Relaxed structures: Fm-3m HoS(100) on Pm-3m NbIr3(100)

1 cell of HoS(100) on 1 of NbIr3(100), with [01-1] along [010]; the film is strained by +0.8% and +0.8% in the plane and +0.1% along its normal. The learned potential PET-MAD placed the film on the substrate, for up to three pairs of terminations. DFT then relaxed up to 6 Å on each side of the interface, with the rest of the substrate held and the rest of the film rigid, and the same atoms of each slab alone.

The interface (5 Ho, 9 Ir, 3 Nb and 5 S atoms), relaxed in r2SCAN+rVV10:
22
Lattice="3.8878 0 0 0 3.8878 0 0 0 38.4" pbc="T T F"
Ir 0.003 1.945 7.436
Ir 1.948 3.885 7.437
Nb 0.002 0.001 9.2
Ir 1.943 1.942 9.26
Ir 3.887 1.942 11.238
Ir 1.943 3.887 11.238
Nb 0 3.887 13.147
Ir 1.944 1.943 13.153
Ir 3.887 1.943 15.126
Ir 1.944 3.887 15.126
Ir 1.944 1.943 16.937
Nb 0 0 17.14
Ho 1.944 1.944 19.575
S 0 0 19.844
S 1.945 1.945 22.465
Ho 0.001 0.001 22.564
S 0.001 0.001 25.241
Ho 1.945 1.945 25.241
Ho 0.001 0.001 28.024
S 1.944 1.946 27.957
Ho 1.945 1.946 30.587
S 0.001 0.003 30.891

The slab of Pm-3m NbIr3(100) alone (9 Ir and 3 Nb atoms), relaxed in r2SCAN+rVV10:
12
Lattice="3.8878 0 0 0 3.8878 0 0 0 23.04" pbc="T T F"
Ir 0.003 1.945 6.733
Ir 1.948 3.885 6.733
Nb 0.002 0.001 8.497
Ir 1.943 1.942 8.557
Ir 3.887 1.942 10.535
Ir 1.943 3.887 10.535
Ir 1.943 1.943 12.438
Nb 3.887 3.887 12.438
Ir 0 1.943 14.418
Ir 1.944 3.887 14.418
Ir 1.945 1.943 16.251
Nb 3.886 3.887 16.322

The strained slab of Fm-3m HoS(100) alone (5 Ho and 5 S atoms), relaxed in r2SCAN+rVV10:
10
Lattice="3.8878 0 0 0 3.8878 0 0 0 25.6" pbc="T T F"
S 0.004 0.003 7.219
Ho 1.948 1.947 7.565
Ho 0.004 0.003 10.056
S 1.948 1.947 10.135
S 0.005 0.003 12.801
Ho 1.949 1.946 12.801
S 1.948 1.947 15.517
Ho 0.005 0.002 15.585
Ho 1.948 1.948 18.147
S 0.004 0.005 18.451

The interface (5 Ho, 9 Ir, 3 Nb and 5 S atoms), relaxed in r2SCAN+rVV10:
22
Lattice="3.8878 0 0 0 3.8878 0 0 0 38.4" pbc="T T F"
Nb 0.006 3.886 7.243
Ir 1.947 1.939 7.261
Ir 0.002 1.939 9.129
Ir 1.946 3.886 9.129
Nb 0.002 0 11.14
Ir 1.944 1.942 11.092
Ir 0.001 1.942 13.019
Ir 1.945 3.887 13.019
Ir 1.945 1.942 14.977
Nb 3.887 0.003 15.091
Ir 0.001 1.945 16.848
Ir 1.944 3.887 16.847
Ho 1.959 1.91 19.129
S 0.016 3.852 19.535
S 1.96 1.909 22.101
Ho 0.016 3.853 22.205
Ho 1.959 1.91 24.89
S 0.015 3.853 24.89
S 1.958 1.911 27.606
Ho 0.015 3.853 27.673
Ho 1.959 1.911 30.236
S 0.015 3.856 30.539

The slab of Pm-3m NbIr3(100) alone (9 Ir and 3 Nb atoms), relaxed in r2SCAN+rVV10:
12
Lattice="3.8878 0 0 0 3.8878 0 0 0 23.04" pbc="T T F"
Nb 0.006 3.886 6.732
Ir 1.947 1.939 6.751
Ir 0.002 1.939 8.618
Ir 1.946 3.886 8.618
Nb 0.002 0 10.629
Ir 1.944 1.942 10.581
Ir 0.001 1.942 12.509
Ir 1.945 3.887 12.509
Ir 1.945 1.943 14.461
Nb 0.001 0 14.558
Ir 0.002 1.944 16.304
Ir 1.944 3.887 16.304
